Relaxed surfaces of NaTiW3N16Si8 (P-6m2)

Miller indices refer to the conventional cell with roughly a = 5.8 Å, c = 11.2 Å. A slab's termination, or an adsorbate's site, needn't be the most stable one. Unless it was free, the lattice is the bulk crystal's, which may come from another functional.

A (0001) slab (32 N, 2 Na, 16 Si, 2 Ti and 6 W atoms), relaxed in r2SCAN:
58
Lattice="5.8012 0 0 0 10.0479 0 0 0 26.0741" pbc="T T F"
Na 0 10.034 7.695
N 1.435 0.825 9.527
N 4.366 0.825 9.527
N 0 3.342 9.532
N 2.901 3.344 9.534
N 1.45 5.867 9.545
N 4.351 5.867 9.545
N 0 8.396 9.539
N 2.901 8.383 9.555
Si 0 1.697 10.13
Si 2.901 1.682 10.061
Si 1.451 4.189 10.075
Si 4.35 4.189 10.075
Si 0 6.691 10.066
Si 2.901 6.693 10.093
Si 1.463 9.203 10.148
Si 4.338 9.203 10.148
N 0 1.666 11.814
N 2.901 1.658 11.777
N 1.444 4.181 11.783
N 4.357 4.181 11.783
N 0 6.715 11.785
N 2.901 6.716 11.801
N 1.451 9.213 11.832
N 4.35 9.213 11.832
W 1.446 2.514 13.028
W 4.355 2.514 13.028
W 0 5.02 13.015
Ti 2.901 5.024 13.007
W 1.454 7.538 13.046
W 4.347 7.538 13.046
Ti 0 0 13.067
W 2.901 10.043 13.059
N 1.449 4.189 14.243
N 4.352 4.189 14.243
N 0 1.692 14.273
N 2.901 1.691 14.289
N 0 6.682 14.297
N 2.901 6.69 14.26
N 1.457 9.205 14.291
N 4.345 9.205 14.291
Si 1.438 4.179 15.927
Si 4.363 4.179 15.927
Si 2.901 6.721 15.944
Si 0 1.669 15.981
Si 2.901 1.668 16.008
Si 0 6.706 16.013
Si 1.45 9.213 15.999
Si 4.352 9.213 15.999
N 1.45 0.843 16.529
N 4.351 0.843 16.529
N 0 3.359 16.519
N 2.901 3.372 16.535
N 1.465 5.848 16.547
N 4.336 5.848 16.547
N 0 8.368 16.54
N 2.901 8.366 16.542
Na 2.901 5.01 18.379

A (11-21) slab (64 N, 4 Na, 32 Si, 4 Ti and 12 W atoms), relaxed in r2SCAN with the first 46 atoms held:
116
Lattice="10.0479 0 0 5.024 11.6219 0 0 0 26.4127" pbc="T T F"
Na 10.048 4.001 11.106
W 7.538 9.813 11.103
W 12.562 9.811 11.109
N 9.209 11.001 11.41
N 14.233 11 11.414
N 3.349 6.079 11.641
N 8.388 6.055 11.635
Si 4.182 1.02 11.828
Si 9.206 1.017 11.842
Si 6.699 6.558 11.765
Si 11.731 6.622 11.781
N 0.83 1.588 11.969
N 5.854 1.582 11.993
N 6.699 8.226 12.195
N 11.725 8.262 12.204
W 5.021 9.45 12.51
Ti 10.048 9.45 12.51
N 11.725 10.638 12.816
N 6.699 10.674 12.826
N 10.878 5.697 13.028
N 5.854 5.69 13.052
Si 6.707 0.657 13.239
Si 4.182 6.262 13.179
Si 9.206 6.258 13.193
Si 1.675 0.72 13.256
N 3.364 1.223 13.385
N 8.373 1.199 13.379
N 4.185 7.901 13.606
N 9.209 7.9 13.61
Na 5.024 3.277 13.915
W 7.538 9.087 13.917
W 12.562 9.089 13.912
N 9.209 10.276 14.223
N 14.233 10.277 14.219
N 3.364 5.332 14.444
N 8.373 5.355 14.45
Si 9.206 0.296 14.636
Si 11.723 5.834 14.574
Si 6.707 5.898 14.59
Si 4.182 0.293 14.651
N 0.83 0.858 14.802
N 5.854 0.864 14.777
N 6.701 7.538 15.013
N 11.723 7.502 15.004
Ti 5.024 8.726 15.319
W 10.044 8.726 15.319
N 8.254 8.911 6.979
N 10.766 7.268 7.487
N 5.723 6.888 7.563
Si 9.216 7.728 7.669
N 14.033 9.306 7.749
Si 4.315 7.678 7.811
N 8.598 0.606 8.122
W 7.873 10.178 8.276
N 4.074 0.076 8.358
W 12.786 10.585 8.385
Na 5.569 4.548 8.473
N 3.268 6.805 8.877
N 8.342 6.762 8.86
Si 6.669 7.245 8.901
Si 11.631 7.323 8.901
Si 4.348 1.488 9.201
Si 9.291 1.69 9.153
N 5.764 2.33 9.236
N 10.782 2.326 9.277
N 6.701 8.927 9.342
N 11.666 9.034 9.381
Ti 5.037 10.118 9.676
W 10.021 10.209 9.709
N 6.636 11.316 9.871
N 11.7 11.404 9.992
Si 1.621 1.37 10.345
N 5.847 6.398 10.264
N 10.873 6.451 10.271
Si 6.661 1.501 10.398
Si 4.169 6.929 10.385
Si 9.203 6.962 10.365
N 3.309 1.831 10.539
N 8.348 1.937 10.598
N 4.196 8.608 10.788
N 9.217 8.623 10.802
N 11.714 9.923 15.635
N 6.706 9.92 15.651
N 5.836 4.983 15.809
N 10.863 5.009 15.845
Si 1.687 0.002 16.032
Si 4.152 5.457 16.043
Si 9.192 5.458 16.033
Si 11.72 11.62 16.03
N 8.375 0.474 16.149
N 3.358 0.467 16.152
N 4.14 7.15 16.453
N 9.131 7.167 16.48
W 12.526 8.341 16.807
W 7.501 8.369 16.75
N 9.144 9.545 17.068
N 4.131 9.555 17.085
N 3.32 4.565 17.17
N 8.322 4.558 17.183
Si 6.852 5.281 17.183
Si 11.918 5.307 17.204
N 5.84 0.146 17.538
Si 14.227 11.232 17.492
Si 9.182 11.267 17.515
N 0.817 0.136 17.553
Na 8.457 2.349 17.894
N 6.52 6.72 17.935
N 11.566 6.711 17.995
W 5.07 8.029 18.023
Ti 10.22 8.044 18.11
N 6.523 9.22 18.558
N 11.598 9.254 18.63
Si 6.881 10.853 18.604
Si 11.908 10.871 18.596
N 8.346 11.456 18.944
N 13.345 11.62 18.868

A (10-10) slab (48 N, 3 Na, 24 Si, 3 Ti and 9 W atoms), relaxed in r2SCAN with the first 32 atoms held:
87
Lattice="5.8012 0 0 0 11.2541 0 0 0 29.8919" pbc="T T F"
W 0 0 12.437
Ti 2.901 0 12.434
Na 2.901 5.627 12.434
N 1.448 1.227 13.272
N 4.353 1.227 13.272
Si 1.443 2.921 13.276
Si 4.358 2.921 13.276
Si 1.443 8.333 13.276
Si 4.358 8.333 13.276
N 1.448 10.027 13.272
N 4.353 10.027 13.272
N 0 3.481 14.109
N 2.901 3.506 14.094
N 2.901 7.749 14.094
N 0 7.773 14.109
W 1.447 0 14.944
W 4.354 0 14.944
N 0 1.227 15.781
N 2.901 1.264 15.783
Si 0 2.921 15.775
Si 2.901 2.986 15.783
Si 0 8.333 15.775
Si 2.901 8.268 15.783
N 0 10.027 15.781
N 2.901 9.99 15.783
N 1.438 3.506 16.628
N 4.363 3.506 16.628
N 1.438 7.749 16.628
N 4.363 7.749 16.628
Ti 0 0 17.458
W 2.901 0 17.461
Na 0 5.627 17.458
Ti 0 0 7.449
W 2.901 0 7.517
N 1.465 1.295 8.04
N 4.337 1.295 8.04
N 1.465 9.959 8.04
N 4.337 9.959 8.04
Si 1.385 3.074 8.159
Si 4.416 3.074 8.159
Si 1.385 8.18 8.159
Si 4.416 8.18 8.159
N 2.901 3.47 9.044
N 2.901 7.784 9.044
N 0 3.485 9.176
N 0 7.769 9.176
W 1.422 0 9.868
W 4.379 0 9.868
N 2.901 1.217 10.692
Si 2.901 2.933 10.707
Si 2.901 8.321 10.707
N 2.901 10.038 10.692
N 0 1.243 10.76
Si 0 2.986 10.794
Si 0 8.268 10.794
N 0 10.011 10.76
N 1.474 3.477 11.611
N 4.327 3.477 11.611
N 1.474 7.777 11.611
N 4.327 7.777 11.611
N 1.465 1.181 18.333
N 4.336 1.181 18.333
Si 1.454 2.937 18.328
Si 4.347 2.937 18.328
Si 1.454 8.317 18.328
Si 4.347 8.317 18.328
N 1.465 10.073 18.333
N 4.336 10.073 18.333
N 0 3.491 19.047
N 0 7.763 19.047
N 2.901 3.452 19.063
N 2.901 7.802 19.063
W 1.449 0 20.151
W 4.352 0 20.151
N 0 1.276 20.717
N 0 9.978 20.717
N 2.901 1.243 20.765
Si 2.901 3.019 20.842
Si 2.901 8.235 20.842
N 2.901 10.011 20.765
Si 0 3.09 20.871
Si 0 8.165 20.871
N 1.469 3.596 21.479
N 4.332 3.596 21.479
N 1.469 7.658 21.479
N 4.332 7.658 21.479
Na 2.901 5.627 22.264

A (11-23) slab (80 N, 5 Na, 40 Si, 5 Ti and 15 W atoms), relaxed in r2SCAN with the first 79 atoms held:
145
Lattice="10.0479 0 0 5.024 14.2259 0 0 0 29.4444" pbc="T T F"
N 5.854 10.782 11.718
N 10.878 10.797 11.699
W 2.514 6.24 11.861
W 7.538 6.244 11.856
Na 10.048 13.355 11.859
N 0.83 1.702 11.999
N 5.854 1.687 12.019
N 6.699 4.355 12.233
N 1.677 4.384 12.256
Si 4.182 2.161 12.361
Si 9.206 2.152 12.373
Si 6.707 9.439 12.498
Si 11.723 9.491 12.538
N 4.185 7.211 12.611
N 9.209 7.214 12.608
N 8.373 9.883 12.841
N 13.412 9.902 12.856
W 5.021 5.355 13.006
Ti 10.048 5.355 13.006
N 3.364 0.807 13.157
N 8.373 0.827 13.172
N 4.185 3.498 13.401
N 9.209 3.496 13.405
Si 1.675 1.218 13.474
Si 6.707 1.27 13.514
Si 9.206 8.557 13.64
Si 4.182 8.548 13.651
N 11.725 6.325 13.757
N 6.699 6.354 13.779
N 5.854 9.023 13.993
N 10.878 9.007 14.013
W 2.514 4.469 14.151
W 7.538 4.466 14.156
Na 5.024 11.58 14.153
N 5.854 14.138 14.314
N 10.878 14.154 14.294
N 1.675 2.581 14.528
N 6.701 2.61 14.55
Si 4.182 0.378 14.667
Si 9.206 0.387 14.656
Si 6.699 7.717 14.833
Si 11.731 7.665 14.793
N 4.185 5.439 14.902
N 9.209 5.437 14.906
N 3.349 8.108 15.135
N 8.388 8.128 15.15
Ti 5.024 3.58 15.301
W 10.044 3.58 15.301
N 8.373 13.278 15.466
N 13.412 13.259 15.451
N 4.185 1.721 15.699
N 9.209 1.724 15.696
Si 6.707 13.721 15.809
Si 11.723 13.669 15.769
Si 4.182 6.783 15.934
Si 9.206 6.774 15.946
N 1.675 4.58 16.074
N 6.701 4.551 16.051
N 5.854 7.233 16.308
N 10.878 7.248 16.288
W 7.538 2.695 16.446
Na 10.048 9.806 16.448
W 2.514 2.691 16.45
N 5.854 12.379 16.589
N 10.878 12.364 16.608
N 1.677 0.836 16.845
N 6.699 0.806 16.822
Si 9.206 12.839 16.95
Si 14.23 12.83 16.962
Si 6.707 5.891 17.087
Si 11.723 5.943 17.128
N 4.185 3.663 17.2
N 9.209 3.665 17.197
N 8.373 6.334 17.43
N 3.364 6.354 17.445
W 5.021 1.806 17.595
Ti 10.048 1.806 17.595
N 8.388 11.485 17.746
N 13.397 11.504 17.761
N 5.675 5.138 7.48
N 10.7 5.261 7.525
N 8.259 7.066 7.729
Si 4.166 5.54 7.868
Si 9.166 5.668 7.878
N 3.466 7.033 8.108
N 3.217 4.322 8.637
N 8.279 4.343 8.615
Si 6.585 4.76 8.814
Si 11.591 4.797 8.839
W 7.869 7.707 9.42
Na 10.035 1.12 9.549
W 12.74 7.879 9.549
N 10.826 3.446 9.762
N 5.817 3.454 9.757
N 6.663 6.16 9.901
N 11.628 6.158 9.977
Si 4.15 3.873 10.051
Si 9.158 3.933 10.057
N 3.992 9.14 10.132
N 9.078 9.079 10.111
Ti 5.045 7.163 10.725
W 10.013 7.162 10.736
N 3.322 2.58 10.899
N 8.37 2.569 10.874
N 4.188 5.271 11.086
N 9.209 5.272 11.118
Si 1.665 3.049 11.215
Si 6.677 2.996 11.172
N 6.683 8.107 11.399
Si 9.423 10.041 11.43
Si 4.398 10.088 11.421
N 11.721 8.118 11.455
Na 4.039 9.285 17.531
Si 6.91 12.143 17.985
Si 11.923 12.199 18.033
N 9.146 14.176 18.048
N 14.186 14.157 18.034
Si 9.21 5.031 18.248
Si 4.199 5.024 18.254
N 1.685 2.782 18.361
N 6.691 2.783 18.356
N 5.863 5.454 18.539
N 10.881 5.466 18.553
W 2.474 0.933 18.775
W 7.501 0.885 18.822
N 6.522 13.182 19.22
N 11.556 13.152 19.302
Si 1.687 4.199 19.388
Si 6.708 4.205 19.397
N 4.117 1.887 19.523
N 9.163 1.903 19.55
N 3.358 4.583 19.686
N 8.377 4.58 19.678
W 0.058 0.145 19.829
Ti 5.171 0.116 19.923
Si 4.169 3.294 20.622
Si 9.192 3.318 20.629
N 1.508 1.019 20.772
N 6.559 1.014 20.819
N 5.846 3.726 20.825
N 10.876 3.733 20.829
Si 1.857 2.507 21.466
Si 6.895 2.503 21.465
N 3.331 2.899 22.005
N 8.353 2.956 22.016

A (11-22) slab (64 N, 4 Na, 32 Si, 4 Ti and 12 W atoms), relaxed in r2SCAN with the first 54 atoms held:
116
Lattice="10.0479 0 0 0 12.6613 0 0 0 27.0672" pbc="T T F"
N 8.388 4.229 11.288
N 3.349 4.251 11.3
Si 6.699 4.691 11.526
Si 1.683 4.749 11.556
W 2.514 8.008 11.608
W 7.538 8.011 11.603
Si 1.675 11.329 11.685
Si 6.707 11.27 11.655
N 3.364 11.79 11.923
N 8.373 11.768 11.911
N 4.185 9.099 12.169
N 9.209 9.101 12.166
N 6.699 6.222 12.316
N 1.677 6.255 12.332
N 0.83 3.571 12.566
N 5.854 3.559 12.589
Si 4.182 4.088 12.839
Na 5.024 1.015 12.895
Si 9.206 4.081 12.852
Ti 0 7.345 12.895
W 5.021 7.345 12.895
Si 9.206 10.609 12.937
Si 4.182 10.603 12.95
N 0.83 11.12 13.223
N 5.854 11.131 13.201
N 1.677 8.436 13.457
N 6.699 8.469 13.474
N 4.185 5.591 13.62
N 9.209 5.589 13.623
N 3.364 2.9 13.867
N 8.373 2.922 13.878
Si 1.675 3.362 14.104
Si 6.707 3.42 14.135
W 2.514 6.682 14.181
W 7.538 6.679 14.186
Si 1.683 9.941 14.233
Si 6.699 10 14.263
N 3.349 10.439 14.489
N 8.388 10.461 14.501
N 4.185 7.772 14.744
N 9.209 7.77 14.748
N 1.675 4.893 14.894
N 6.701 4.926 14.911
N 5.854 2.242 15.145
N 0.83 2.23 15.167
Si 4.182 2.752 15.43
Si 9.206 2.759 15.417
Ti 5.024 6.016 15.473
W 10.044 6.016 15.473
Si 4.182 9.28 15.515
Si 9.206 9.274 15.528
Na 0 12.347 15.473
N 0.83 9.802 15.779
N 5.854 9.791 15.801
N 8.293 8.064 7.406
N 5.722 6.104 7.483
N 0.692 6.282 7.51
Si 4.227 6.589 7.813
Si 9.193 6.699 7.774
N 3.612 8.142 7.882
N 8.313 5.55 8.746
N 3.247 5.553 8.772
Si 1.568 6.041 8.894
Si 6.622 5.978 8.871
W 7.872 8.999 8.935
W 2.726 9.238 9.059
N 9.112 10.456 9.389
N 3.993 10.605 9.391
N 1.582 7.608 9.745
N 6.682 7.566 9.688
N 0.819 4.892 10.05
N 5.842 4.9 10.047
Si 4.177 5.356 10.243
Si 9.189 5.374 10.24
Ti 5.05 8.704 10.3
W 10.013 8.7 10.345
Na 0.636 2.084 10.544
Si 4.403 11.745 10.509
Si 9.4 11.658 10.506
N 0.8 12.42 10.717
N 6.681 9.764 10.802
N 5.833 12.46 10.815
N 1.67 9.786 10.86
N 4.188 6.919 11.023
N 9.215 6.907 11.044
N 1.672 7.126 16.047
N 6.709 7.116 16.057
N 4.141 4.252 16.238
N 3.336 1.567 16.33
N 8.393 1.573 16.326
N 9.153 4.273 16.256
Si 6.918 2.254 16.539
Si 1.883 2.317 16.573
Na 3.986 12.005 16.588
W 2.491 5.334 16.85
W 7.5 5.366 16.791
Si 1.68 8.69 16.826
Si 6.718 8.675 16.823
N 8.386 9.125 17.035
N 3.354 9.174 17.024
N 9.147 6.439 17.36
N 4.142 6.481 17.371
N 6.534 3.497 17.579
N 1.533 3.469 17.673
W 5.076 4.777 17.962
Ti 0.167 4.758 18.06
Si 4.176 8.045 18.188
Si 9.195 8.013 18.186
N 0.823 8.488 18.316
N 5.855 8.498 18.327
N 6.536 5.804 18.741
N 1.537 5.808 18.812
Si 1.873 7.387 19.161
Si 6.883 7.388 19.164
N 8.355 7.89 19.618
N 3.322 7.973 19.608

A (10-11) slab (48 N, 3 Na, 24 Si, 3 Ti and 9 W atoms), relaxed in r2SCAN with the first 31 atoms held:
87
Lattice="5.8012 0 0 2.9006 12.3246 0 0 0 28.5656" pbc="T T F"
N 2.901 10.033 11.98
N 5.801 10.065 11.998
Si 1.443 5.219 12.589
Si 4.358 5.219 12.589
Si 2.901 11.582 12.665
Si 5.801 11.638 12.7
Ti 2.901 8.229 13.012
W 5.801 8.227 13.015
N 2.901 4.351 13.099
N 5.801 4.367 13.122
N 4.353 6.767 13.277
N 7.249 6.767 13.277
N 4.338 11.768 13.683
N 7.264 11.768 13.683
N 4.353 9.007 14.277
N 7.249 9.007 14.277
Si 2.901 4.136 14.853
Si 5.801 4.2 14.872
Si 4.358 10.553 14.971
Si 7.244 10.553 14.971
Na 5.801 1.042 15.305
W 4.354 7.205 15.304
W 7.248 7.205 15.304
N 1.438 3.318 15.412
N 4.363 3.318 15.412
N 2.901 5.709 15.555
N 5.801 5.744 15.568
N 5.801 10.725 15.96
N 2.901 10.753 15.957
N 2.901 8.017 16.585
N 5.801 7.985 16.568
N 2.901 11.954 7.456
Si 5.801 1.407 7.901
Si 4.413 7.284 7.924
Si 7.189 7.284 7.924
Si 2.901 1.91 8.099
N 2.901 6.518 8.509
N 4.359 8.951 8.491
N 7.243 8.951 8.491
Ti 5.801 10.329 8.534
W 2.901 10.469 8.487
N 5.801 6.451 8.627
N 1.485 1.459 9.083
N 4.316 1.459 9.083
N 4.352 11.105 9.744
N 7.251 11.105 9.744
Si 2.901 6.245 10.247
Si 5.801 6.176 10.307
Si 1.446 0.361 10.407
Si 4.355 0.361 10.407
W 4.352 9.25 10.687
W 7.251 9.25 10.687
N 1.472 5.374 10.838
N 4.329 5.374 10.838
Na 2.901 3.069 10.923
N 2.901 7.803 10.946
N 5.801 7.769 10.992
N 2.901 0.503 11.401
N 5.801 0.469 11.393
Si 1.462 3.148 17.19
Si 4.339 3.148 17.19
Si 2.901 9.613 17.33
Si 5.801 9.573 17.309
N 2.901 2.331 17.602
N 5.801 2.292 17.614
W 2.901 6.193 17.61
Ti 5.801 6.198 17.671
N 1.429 4.716 17.934
N 4.372 4.716 17.934
N 4.354 9.692 18.211
N 7.248 9.692 18.211
N 4.339 6.905 18.903
N 7.264 6.905 18.903
Si 5.801 1.443 19.184
Si 2.901 1.958 19.367
Si 4.355 8.6 19.693
Si 7.247 8.6 19.693
N 1.487 1.144 19.756
N 4.314 1.144 19.756
N 2.901 3.634 19.99
W 1.588 5.139 20.033
W 4.214 5.139 20.033
N 5.801 8.874 20.442
N 2.901 8.796 20.453
Na 5.801 11.423 20.468
N 5.801 4.792 20.926
N 2.901 5.999 21.046

A (11-22) slab (64 N, 4 Na, 32 Si, 4 Ti and 12 W atoms), relaxed in r2SCAN:
116
Lattice="10.0479 0 0 0 12.6613 0 0 0 28.3674" pbc="T T F"
N 8.215 8.108 7.352
N 0.686 6.404 7.558
Si 9.218 6.847 7.837
N 3.25 5.564 8.737
N 8.322 5.6 8.76
Si 1.677 6.099 8.872
W 7.9 9.085 8.885
Si 6.758 6.018 9.197
N 9.185 10.45 9.378
N 6.554 7.642 9.525
N 1.563 7.558 9.883
N 5.8 4.923 10.04
N 0.807 4.888 10.051
Si 4.07 5.421 10.14
Si 9.229 5.364 10.268
W 0.015 8.702 10.366
Ti 5.037 8.684 10.361
Na 1.35 2.032 10.507
Si 9.459 11.649 10.522
N 6.622 9.827 10.632
N 0.793 12.479 10.749
N 9.168 6.932 11.036
N 4.145 6.982 10.975
N 1.618 9.816 11.04
N 3.322 4.273 11.31
N 8.345 4.266 11.316
Si 6.671 4.69 11.549
Si 1.664 4.787 11.539
W 7.493 8.059 11.526
W 2.444 8.072 11.599
Si 6.696 11.271 11.603
Si 1.743 11.439 11.713
N 8.378 11.653 11.885
N 4.161 9.17 12.087
N 3.31 11.896 12.1
N 9.162 9.084 12.168
N 6.674 6.264 12.295
N 1.667 6.291 12.357
N 0.838 3.608 12.588
N 5.827 3.586 12.586
Si 4.16 4.107 12.809
Si 9.197 4.058 12.837
Na 4.781 0.943 12.878
Ti 10.036 7.341 12.91
W 4.99 7.38 12.853
Si 4.131 10.711 12.923
Si 9.226 10.602 13.008
N 5.861 11.077 13.164
N 0.794 11.124 13.304
N 6.696 8.456 13.425
N 1.659 8.439 13.485
N 4.16 5.625 13.598
N 9.194 5.579 13.644
N 3.337 2.943 13.85
N 8.377 2.948 13.867
Si 1.657 3.375 14.116
Si 6.702 3.376 14.112
W 2.501 6.698 14.188
W 7.525 6.663 14.179
Si 1.678 9.986 14.255
Si 6.681 9.986 14.251
N 3.353 10.413 14.501
N 8.361 10.419 14.518
N 4.17 7.782 14.723
N 9.184 7.737 14.769
N 1.672 4.906 14.943
N 6.683 4.922 14.883
N 5.818 2.238 15.063
N 0.837 2.284 15.203
Si 9.155 2.65 15.444
Si 4.202 2.759 15.359
Ti 5.012 6.021 15.458
W 10.014 5.982 15.514
Si 4.173 9.304 15.531
Na 9.805 12.419 15.489
Si 9.184 9.254 15.559
N 0.803 9.776 15.782
N 5.862 9.754 15.78
N 6.691 7.07 16.01
N 1.65 7.097 16.072
N 4.138 4.278 16.2
N 8.334 1.466 16.267
N 9.185 4.191 16.28
N 3.354 1.709 16.482
Si 6.767 1.923 16.655
Si 1.672 2.091 16.764
W 2.469 5.302 16.841
W 7.468 5.29 16.768
Si 6.688 8.575 16.829
Si 1.647 8.672 16.818
N 3.321 9.096 17.051
N 8.345 9.089 17.058
N 6.642 3.545 17.327
N 4.144 6.43 17.332
N 9.169 6.379 17.392
N 5.817 0.882 17.618
N 1.598 3.534 17.736
Si 4.436 1.713 17.846
Na 6.374 11.33 17.86
Ti 0.013 4.678 18.007
W 5.039 4.66 18.002
Si 4.205 7.997 18.1
Si 9.094 7.941 18.227
N 0.776 8.438 18.328
N 5.831 8.473 18.317
N 6.587 5.804 18.484
N 1.53 5.72 18.842
N 4.161 2.912 18.989
Si 1.734 7.344 19.171
W 2.876 4.277 19.482
Si 6.701 7.263 19.496
N 3.298 7.762 19.607
N 8.274 7.798 19.63
Si 4.194 6.514 20.53
N 5.71 6.958 20.81
N 3.191 5.254 21.016

A (11-20) slab (64 N, 4 Na, 32 Si, 4 Ti and 12 W atoms), relaxed in r2SCAN:
116
Lattice="10.0479 0 0 0 11.2541 0 0 0 26.4473" pbc="T T F"
N 8.695 1.614 6.704
N 8.695 9.64 6.704
W 8.03 0 7.383
Si 9.381 2.878 7.541
N 0.815 3.523 7.533
N 0.815 7.731 7.533
Si 9.381 8.376 7.541
Na 2.511 5.627 7.781
N 6.65 1.225 8.594
N 6.65 10.029 8.594
Si 1.754 2.998 8.834
Si 1.754 8.256 8.834
Ti 5.111 0 8.897
N 8.408 3.447 8.9
N 3.32 3.588 8.922
N 3.32 7.666 8.922
N 8.408 7.807 8.9
W 0.152 0 8.977
N 1.653 1.256 8.983
N 1.653 9.998 8.983
Si 6.854 2.8 9.081
Si 6.854 8.454 9.081
W 7.557 0 10.226
N 4.22 1.239 10.227
Si 4.163 3.01 10.22
Si 4.163 8.244 10.22
N 4.22 10.016 10.227
W 2.548 0 10.336
N 9.242 1.245 10.304
N 5.904 3.446 10.324
N 5.904 7.808 10.324
N 9.242 10.009 10.304
Si 9.3 2.958 10.371
N 0.869 3.518 10.4
N 0.869 7.736 10.4
Si 9.3 8.296 10.371
W 5.069 0 11.724
N 6.755 1.243 11.741
N 6.755 10.011 11.741
Ti 0.058 0 11.782
N 1.737 1.222 11.798
Si 1.753 2.933 11.768
Si 6.746 2.982 11.797
N 3.416 3.46 11.776
N 8.427 3.489 11.798
Na 0.246 5.627 11.751
N 3.416 7.794 11.776
N 8.427 7.766 11.798
Si 1.753 8.321 11.768
Si 6.746 8.272 11.797
N 1.737 10.032 11.798
W 2.574 0 13.239
W 7.598 0 13.209
N 4.247 1.222 13.207
N 9.271 1.222 13.241
Si 4.239 2.925 13.192
N 0.888 3.488 13.217
N 5.912 3.488 13.231
N 0.888 7.766 13.217
N 5.912 7.766 13.231
Si 4.239 8.329 13.192
N 4.247 10.032 13.207
N 9.271 10.032 13.241
Si 9.263 2.925 13.255
Si 9.263 8.329 13.255
N 6.761 1.222 14.649
N 3.403 3.489 14.649
N 3.403 7.766 14.649
N 6.761 10.032 14.649
W 0.045 0 14.723
Ti 5.082 0 14.665
N 1.731 1.243 14.707
Si 6.777 2.933 14.679
Si 1.722 2.982 14.65
N 8.44 3.46 14.671
Na 5.27 5.627 14.696
N 8.44 7.794 14.671
Si 1.722 8.272 14.65
Si 6.777 8.321 14.679
N 1.731 10.011 14.707
N 5.893 3.518 16.047
N 5.893 7.736 16.047
W 7.572 0 16.112
N 4.218 1.245 16.143
Si 4.276 2.958 16.076
N 0.88 3.446 16.123
N 0.88 7.808 16.123
Si 4.276 8.296 16.076
N 4.218 10.009 16.143
W 2.533 0 16.221
N 9.244 1.239 16.22
Si 9.187 3.01 16.227
Si 9.187 8.244 16.227
N 9.244 10.016 16.22
Si 1.83 2.8 17.367
Si 1.83 8.454 17.367
W 5.176 0 17.47
N 6.677 1.256 17.464
N 3.384 3.447 17.548
N 8.344 3.588 17.525
N 8.344 7.666 17.525
N 3.384 7.807 17.548
N 6.677 9.998 17.464
Ti 0.087 0 17.551
Si 6.778 2.998 17.613
Si 6.778 8.256 17.613
N 1.626 1.225 17.854
N 1.626 10.029 17.854
Na 7.535 5.627 18.666
Si 4.357 2.878 18.906
N 5.839 3.523 18.914
N 5.839 7.731 18.914
Si 4.357 8.376 18.906
W 3.006 0 19.064
N 3.671 1.614 19.743
N 3.671 9.64 19.743

A (11-20) slab (64 N, 4 Na, 32 Si, 4 Ti and 12 W atoms), relaxed in r2SCAN with the first 58 atoms held:
116
Lattice="10.0479 0 0 0 11.2541 0 0 0 24.9845" pbc="T T F"
W 2.514 0 10.326
W 7.538 0 10.32
N 4.185 1.227 10.325
N 9.209 1.227 10.321
Si 4.182 2.921 10.33
Si 9.206 2.921 10.316
N 0.83 3.506 10.336
N 5.854 3.506 10.311
N 0.83 7.749 10.336
N 5.854 7.749 10.311
Si 4.182 8.333 10.33
Si 9.206 8.333 10.316
N 4.185 10.027 10.325
N 9.209 10.027 10.321
Ti 0 0 11.773
W 5.021 0 11.773
N 1.677 1.227 11.773
N 6.699 1.264 11.773
Si 1.683 2.921 11.773
Si 6.699 2.986 11.773
N 3.349 3.481 11.773
N 8.388 3.506 11.773
Na 0 5.627 11.773
N 8.388 7.749 11.773
N 3.349 7.773 11.773
Si 1.683 8.333 11.773
Si 6.699 8.268 11.773
N 1.677 10.027 11.773
N 6.699 9.99 11.773
W 2.514 0 13.221
W 7.538 0 13.227
N 4.185 1.227 13.222
N 9.209 1.227 13.226
Si 4.182 2.921 13.216
Si 9.206 2.921 13.231
N 0.83 3.506 13.211
N 5.854 3.506 13.236
N 0.83 7.749 13.211
N 5.854 7.749 13.236
Si 4.182 8.333 13.216
Si 9.206 8.333 13.231
N 4.185 10.027 13.222
N 9.209 10.027 13.226
Ti 5.024 0 14.674
W 10.044 0 14.674
N 6.701 1.227 14.674
N 1.675 1.264 14.674
Si 6.707 2.921 14.674
Si 1.675 2.986 14.674
N 3.364 3.506 14.674
N 8.373 3.481 14.674
Na 5.024 5.627 14.674
N 3.364 7.749 14.674
N 8.373 7.773 14.674
Si 1.675 8.268 14.674
Si 6.707 8.333 14.674
N 1.675 9.99 14.674
N 6.701 10.027 14.674
N 8.671 1.56 6.827
N 8.671 9.694 6.827
N 3.834 1.387 7.134
N 3.834 9.867 7.134
W 2.627 0 7.511
W 7.85 0 7.469
Si 9.295 2.925 7.546
N 0.769 3.473 7.466
N 5.76 3.61 7.542
N 5.76 7.644 7.542
N 0.769 7.781 7.466
Si 9.295 8.329 7.546
Si 4.307 2.883 7.63
Si 4.307 8.371 7.63
Ti 5.024 0 8.81
N 6.659 1.21 8.788
Si 1.614 3.02 8.815
Si 6.668 2.954 8.794
Na 5.19 5.627 8.804
Si 1.614 8.234 8.815
Si 6.668 8.3 8.794
N 6.659 10.044 8.788
W 10.02 0 8.87
N 1.605 1.236 8.882
N 3.307 3.484 8.914
N 8.342 3.459 8.893
N 3.307 7.77 8.914
N 8.342 7.795 8.893
N 1.605 10.018 8.882
N 0.805 3.488 16.114
N 5.842 3.507 16.086
N 5.842 7.747 16.086
N 0.805 7.766 16.114
W 2.49 0 16.212
W 7.488 0 16.151
N 9.136 1.209 16.174
N 4.142 1.25 16.162
Si 9.187 2.944 16.164
Si 4.158 2.992 16.19
Si 4.158 8.262 16.19
Si 9.187 8.31 16.164
N 4.142 10.004 16.162
N 9.136 10.045 16.174
Si 6.866 2.883 17.347
Si 6.866 8.371 17.347
Si 1.875 2.843 17.353
Na 9.421 5.627 17.414
Si 1.875 8.411 17.353
W 5.056 0 17.46
N 3.319 3.581 17.499
N 8.347 3.565 17.493
N 3.319 7.673 17.499
N 8.347 7.689 17.493
Ti 0.165 0 17.558
N 6.529 1.291 17.698
N 6.529 9.963 17.698
N 1.517 1.3 17.781
N 1.517 9.954 17.781
